Relaxed point defects in Ti2GaC (P63/mmc)

Each is one defect in a periodic cell, named by the atoms that it adds and removes. Nearby atoms may have rearranged, and its site needn't be the most stable one. Unless it was free, the lattice is the bulk crystal's, which may come from another functional.

One interstitial H atom (C6Ga6HTi12), relaxed in r2SCAN with the lattice free:
25
Lattice="-4.6104 -2.6618 0 9.2207 0 0 0 0 13.4038" pbc="T T T"
C 0.001 -0.026 0.022
C 3.072 -0.026 0.022
C 6.147 -0.029 0.022
Ti 0 -1.801 1.15
Ti 3.073 -1.801 1.15
Ti -3.074 -1.801 1.157
Ga -1.541 -0.917 3.35
Ga 1.537 -0.909 3.35
Ga 4.615 -0.917 3.35
Ti 0 -1.801 5.548
Ti 3.073 -1.801 5.548
Ti -3.074 -1.801 5.55
C 0.004 -0.025 6.685
C 3.07 -0.025 6.685
C 6.147 -0.031 6.685
Ti -1.522 -0.906 7.825
Ti 1.537 -0.931 7.825
Ti 4.595 -0.906 7.825
Ga -3.074 -1.801 9.852
Ga 0 -1.801 10.051
Ga 3.073 -1.801 10.051
H -3.074 -1.801 11.549
Ti -1.524 -0.907 12.278
Ti 1.537 -0.929 12.278
Ti 4.598 -0.907 12.278

One interstitial O atom (C18Ga18OTi36), relaxed in r2SCAN with the lattice free:
73
Lattice="4.606 7.9778 0 4.606 -7.9778 0 0 0 -13.4848" pbc="T T T"
C 4.603 -2.665 -13.457
C 6.143 0.002 -13.457
C 3.077 5.312 -13.457
C 3.077 -0.006 -13.404
C 1.537 2.661 -13.404
C 4.614 2.66 -13.438
C 7.671 2.66 -13.438
C 6.143 5.307 -13.438
C 4.603 7.972 -13.404
Ti 4.599 -4.429 -12.304
Ti 3.073 -1.787 -12.304
Ti 6.143 -1.776 -12.312
Ti 4.618 0.888 -12.304
Ti 7.668 0.888 -12.304
Ti 3.081 3.549 -12.304
Ti 6.143 3.542 -12.292
Ti 4.606 6.191 -12.304
Ti 1.537 0.883 -12.231
Ga 4.586 -6.196 -10.087
Ga 3.076 -3.547 -10.103
Ga 6.143 -3.539 -10.105
Ga 1.537 -0.915 -10.087
Ga 4.616 -0.895 -10.105
Ga 7.669 -0.895 -10.105
Ga 3.094 1.782 -10.087
Ga 6.143 1.765 -10.103
Ga 4.604 4.431 -10.103
Ti 4.611 -4.424 -7.894
Ti 3.084 -1.779 -7.894
Ti 6.143 -1.776 -7.87
Ti 1.537 0.883 -7.894
Ti 4.616 0.874 -7.894
Ti 7.67 0.874 -7.894
Ti 6.143 3.542 -7.913
Ti 3.069 3.554 -7.894
Ti 4.596 6.199 -7.894
C 3.075 -0.005 -6.761
C 1.537 2.659 -6.761
C 4.622 2.664 -6.778
C 7.663 2.664 -6.778
C 6.143 5.298 -6.778
C 4.604 7.973 -6.761
C 4.61 -2.661 -6.736
C 6.143 -0.007 -6.736
C 3.069 5.317 -6.736
Ti 4.562 -6.182 -5.652
Ti 1.537 -0.942 -5.652
Ti 3.117 1.795 -5.652
Ti 3.065 -3.553 -5.615
Ti 6.143 -3.559 -5.588
Ti 4.599 -0.885 -5.588
Ti 7.686 -0.885 -5.588
Ti 6.143 1.778 -5.615
Ti 4.615 4.424 -5.615
Ga 1.537 0.883 -3.838
Ga 4.564 -4.393 -3.367
Ga 3.087 -1.836 -3.367
Ga 6.143 -1.776 -3.359
Ga 4.667 0.9 -3.367
Ga 7.619 0.9 -3.367
Ga 6.143 3.542 -3.369
Ga 3.116 3.585 -3.367
Ga 4.592 6.142 -3.367
O 1.537 0.883 -2.045
Ti 4.639 -6.227 -1.082
Ti 3.062 -3.555 -1.107
Ti 6.143 -3.535 -1.109
Ti 1.537 -0.853 -1.082
Ti 4.619 -0.897 -1.109
Ti 7.666 -0.897 -1.109
Ti 3.041 1.751 -1.082
Ti 6.143 1.782 -1.107
Ti 4.618 4.423 -1.107

One interstitial N atom (C18Ga18NTi36), relaxed in r2SCAN with the lattice free:
73
Lattice="4.6126 7.9893 0 4.6126 -7.9893 0 0 0 -13.3449" pbc="T T T"
C 0.002 -0.003 -13.313
C 3.076 -0.003 -13.313
C 1.539 2.659 -13.313
Ti 4.602 -4.422 -12.22
Ti 3.087 -1.799 -12.22
Ti 6.152 -1.779 -12.22
Ti 4.637 0.885 -12.22
Ti 7.666 0.885 -12.22
Ti 6.152 3.547 -12.225
Ti 3.089 3.567 -12.22
Ti 4.603 6.19 -12.22
Ti 1.539 0.884 -12.03
Ga 4.395 -6.091 -10.013
Ga 3.071 -3.558 -10.013
Ga 6.152 -3.551 -10.013
Ga 1.539 -1.145 -10.013
Ga 4.617 -0.893 -10.013
Ga 7.687 -0.893 -10.013
N 1.539 0.884 -10.013
Ga 6.152 1.779 -10.013
Ga 3.296 1.899 -10.013
Ga 4.62 4.432 -10.013
Ti 1.539 0.884 -7.996
Ti 4.602 -4.422 -7.806
Ti 3.087 -1.799 -7.806
Ti 6.152 -1.779 -7.806
Ti 4.637 0.885 -7.806
Ti 7.666 0.885 -7.806
Ti 6.152 3.547 -7.8
Ti 3.089 3.567 -7.806
Ti 4.603 6.19 -7.806
C 3.078 -5.33 -6.663
C 1.539 -2.665 -6.663
C 4.616 -2.665 -6.657
C 0.002 -0.003 -6.713
C 3.076 -0.003 -6.713
C 6.152 -0.006 -6.657
C 1.539 2.659 -6.713
C 4.613 2.659 -6.663
C 3.074 5.324 -6.657
Ti 4.629 -6.226 -5.567
Ti 1.539 -0.874 -5.567
Ti 3.061 1.763 -5.567
Ti 3.076 -3.554 -5.524
Ti 6.152 -3.559 -5.532
Ti 4.61 -0.889 -5.532
Ti 7.693 -0.889 -5.532
Ti 6.152 1.772 -5.524
Ti 4.615 4.435 -5.524
Ga 4.623 -4.473 -3.34
Ga 3.055 -1.756 -3.34
Ga 6.152 -1.779 -3.34
Ga 1.539 0.884 -3.34
Ga 4.583 0.892 -3.34
Ga 7.72 0.892 -3.34
Ga 3.068 3.517 -3.34
Ga 6.152 3.547 -3.34
Ga 4.636 6.233 -3.34
Ti 3.076 -3.554 -1.157
Ti 6.152 1.772 -1.157
Ti 4.615 4.435 -1.157
Ti 4.629 -6.226 -1.114
Ti 6.152 -3.559 -1.148
Ti 1.539 -0.874 -1.114
Ti 4.61 -0.889 -1.148
Ti 7.693 -0.889 -1.148
Ti 3.061 1.763 -1.114
C 3.078 -5.33 -0.018
C 1.539 -2.665 -0.018
C 4.616 -2.665 -0.024
C 6.152 -0.006 -0.024
C 4.613 2.659 -0.018
C 3.074 5.324 -0.024

One interstitial F atom (C18FGa18Ti36), relaxed in r2SCAN with the lattice free:
73
Lattice="4.6195 8.0012 0 4.6195 -8.0012 0 0 0 -13.3535" pbc="T T T"
C 4.621 2.659 -13.344
C 3.085 5.32 -13.344
C 6.157 5.32 -13.344
Ti 4.621 -4.465 -12.239
Ti 3.086 -1.788 -12.22
Ti 6.156 -1.788 -12.22
Ti 1.535 0.881 -12.239
Ti 4.621 0.871 -12.22
Ti 7.707 0.881 -12.239
Ti 3.076 3.541 -12.217
Ti 6.166 3.541 -12.217
Ti 4.621 6.217 -12.217
Ga 4.621 -6.235 -10.025
Ga 3.098 -3.583 -10.025
Ga 6.144 -3.583 -10.025
Ga 1.537 -0.88 -10.025
Ga 4.621 -0.901 -10.025
Ga 7.705 -0.88 -10.025
Ga 3.06 1.759 -10.025
Ga 6.182 1.759 -10.025
Ga 4.621 4.433 -10.025
Ti 4.621 -4.465 -7.812
Ti 3.086 -1.788 -7.831
Ti 6.156 -1.788 -7.831
Ti 1.535 0.881 -7.812
Ti 4.621 0.871 -7.831
Ti 7.707 0.881 -7.812
Ti 3.076 3.541 -7.833
Ti 6.166 3.541 -7.833
Ti 4.621 6.217 -7.833
C 3.093 -5.353 -6.664
C 4.621 -2.676 -6.697
C 0.002 0.002 -6.664
C 3.084 -0.014 -6.697
C 6.158 -0.014 -6.697
C 1.529 2.648 -6.664
C 4.621 2.659 -6.707
C 3.085 5.32 -6.707
C 6.157 5.32 -6.707
Ti 3.073 -3.557 -5.562
Ti 6.17 -3.557 -5.562
Ti 1.547 -0.915 -5.562
Ti 7.695 -0.915 -5.562
Ti 3.095 1.768 -5.562
Ti 6.147 1.768 -5.562
Ti 4.621 -6.235 -5.462
Ti 4.621 -0.901 -5.525
Ti 4.621 4.433 -5.55
F 4.621 -6.235 -3.349
Ga 4.621 -3.959 -3.349
Ga 3.011 -1.831 -3.349
Ga 6.232 -1.831 -3.349
Ga 1.973 0.628 -3.349
Ga 7.269 0.628 -3.349
Ga 4.621 0.958 -3.349
Ga 3.077 3.542 -3.349
Ga 6.165 3.542 -3.349
Ga 4.621 6.215 -3.349
Ti 4.621 -6.235 -1.235
Ti 4.621 -0.901 -1.172
Ti 3.073 -3.557 -1.135
Ti 6.17 -3.557 -1.135
Ti 1.547 -0.915 -1.135
Ti 7.695 -0.915 -1.135
Ti 3.095 1.768 -1.135
Ti 6.147 1.768 -1.135
Ti 4.621 4.433 -1.148
C 3.093 -5.353 -0.033
C 4.621 -2.676 -0.001
C 0.002 0.002 -0.033
C 3.084 -0.014 -0.001
C 6.158 -0.014 -0.001
C 1.529 2.648 -0.033

One interstitial Ag atom (AgC18Ga18Ti36), relaxed in r2SCAN with the lattice free:
73
Lattice="4.6254 8.0114 0 4.6254 -8.0114 0 0 0 -13.4418" pbc="T T T"
Ti 4.645 -4.405 -12.388
Ti 3.111 -1.811 -12.388
Ti 6.125 -1.779 -12.388
Ti 1.564 0.905 -12.339
Ti 4.641 0.879 -12.329
Ti 7.692 0.909 -12.339
Ti 3.064 3.562 -12.329
Ti 6.176 3.587 -12.329
Ti 4.624 6.214 -12.339
Ag 4.627 -8.006 -10.102
Ga 5.248 -5.658 -10.102
Ga 3.232 -3.808 -10.102
Ga 6.315 -3.302 -10.102
Ga 1.724 -1.706 -10.102
Ga 4.335 -0.885 -10.102
Ga 6.909 -0.631 -10.102
Ga 3.257 1.743 -10.102
Ga 6.12 1.956 -10.102
Ga 4.504 4.329 -10.102
Ti 1.564 0.905 -7.865
Ti 4.641 0.879 -7.875
Ti 7.692 0.909 -7.865
Ti 3.064 3.562 -7.875
Ti 6.176 3.587 -7.875
Ti 4.624 6.214 -7.865
Ti 4.645 -4.405 -7.816
Ti 3.111 -1.811 -7.816
Ti 6.125 -1.779 -7.816
C 4.627 -8.006 -6.741
C 3.086 -5.327 -6.726
C 4.627 -2.665 -6.654
C 7.703 -2.668 -6.726
C 3.092 0 -6.726
C 6.171 0.012 -6.703
C 1.548 2.671 -6.703
C 4.627 2.676 -6.742
C 6.162 5.345 -6.703
Ti 4.624 -6.233 -5.596
Ti 3.072 -3.563 -5.556
Ti 6.182 -3.562 -5.556
Ti 1.538 -0.878 -5.596
Ti 4.626 -0.87 -5.556
Ti 7.719 -0.884 -5.596
Ti 3.094 1.783 -5.593
Ti 6.166 1.795 -5.593
Ti 4.62 4.45 -5.593
Ga 4.621 -4.481 -3.381
Ga 3.057 -1.752 -3.381
Ga 6.202 -1.762 -3.381
Ga 1.549 0.899 -3.381
Ga 4.635 0.924 -3.381
Ga 7.705 0.899 -3.381
Ga 3.106 3.544 -3.381
Ga 6.14 3.559 -3.381
Ga 4.627 6.23 -3.381
Ti 4.624 -6.233 -1.166
Ti 3.072 -3.563 -1.206
Ti 6.182 -3.562 -1.206
Ti 1.538 -0.878 -1.166
Ti 4.626 -0.87 -1.206
Ti 7.719 -0.884 -1.166
Ti 3.094 1.783 -1.169
Ti 6.166 1.795 -1.169
Ti 4.62 4.45 -1.169
C 4.627 -2.665 -0.108
C 6.171 0.012 -0.059
C 1.548 2.671 -0.059
C 6.162 5.345 -0.059
C 4.627 -8.006 -0.021
C 3.086 -5.327 -0.036
C 7.703 -2.668 -0.036
C 3.092 0 -0.036
C 4.627 2.676 -0.02

One interstitial S atom (C18Ga18STi36), relaxed in r2SCAN with the lattice free:
73
Lattice="4.6371 8.0318 0 4.6371 -8.0317 0 0 0 -13.2381" pbc="T T T"
C 4.708 -2.729 -13.197
C 6.261 -0.04 -13.197
C 3.161 5.312 -13.234
Ti 1.627 0.843 -12.206
Ti 3.16 3.506 -12.156
Ti 6.262 3.522 -12.155
Ti 4.724 6.215 -12.156
Ti 4.723 -4.542 -12.134
Ti 3.143 -1.812 -12.135
Ti 6.266 -1.835 -12.075
Ti 4.684 0.858 -12.135
Ti 7.838 0.854 -12.134
Ga 4.763 -6.322 -9.955
Ga 6.262 -3.682 -9.955
Ga 3.174 -3.625 -9.955
Ga 1.61 -0.892 -9.955
Ga 4.657 -0.906 -9.955
Ga 7.863 -0.909 -9.955
Ga 3.122 1.725 -9.955
Ga 6.27 1.737 -9.955
Ga 4.704 4.421 -9.955
Ti 4.723 -4.542 -7.776
Ti 3.143 -1.812 -7.775
Ti 6.266 -1.835 -7.835
Ti 4.684 0.858 -7.775
Ti 7.838 0.854 -7.776
Ti 3.16 3.506 -7.754
Ti 6.262 3.522 -7.755
Ti 4.724 6.215 -7.754
Ti 1.627 0.843 -7.703
C 4.708 -2.729 -6.713
C 6.261 -0.04 -6.713
C 3.161 5.312 -6.676
C 3.177 -5.406 -6.618
C 1.62 -2.716 -6.644
C 0.091 -0.048 -6.58
C 3.162 -0.043 -6.579
C 1.63 2.619 -6.58
C 4.706 2.629 -6.644
Ti 4.76 -0.966 -5.578
Ti 3.2 -3.594 -5.531
Ti 6.229 -3.583 -5.539
Ti 7.761 -0.929 -5.539
Ti 6.256 1.7 -5.531
Ti 4.691 4.428 -5.5
Ti 4.712 -6.293 -5.428
Ti 1.632 -0.965 -5.4
Ti 3.195 1.743 -5.4
Ga 4.626 -4.461 -3.336
Ga 3.671 -1.879 -3.336
Ga 6.341 -1.879 -3.336
Ga 5.006 0.434 -3.336
S 1.697 0.803 -3.336
Ga 7.72 0.898 -3.336
Ga 5.164 2.8 -3.336
Ga 2.874 3.753 -3.336
Ga 6.338 4.833 -3.336
Ga 4.367 6.34 -3.336
Ti 1.632 -0.965 -1.271
Ti 3.195 1.743 -1.271
Ti 4.712 -6.293 -1.244
Ti 4.691 4.428 -1.172
Ti 3.2 -3.594 -1.14
Ti 6.229 -3.583 -1.133
Ti 4.76 -0.966 -1.094
Ti 7.761 -0.929 -1.133
Ti 6.256 1.7 -1.14
C 3.177 -5.406 -0.054
C 0.091 -0.048 -0.091
C 3.162 -0.043 -0.093
C 1.63 2.619 -0.091
C 1.62 -2.716 -0.028
C 4.706 2.629 -0.028
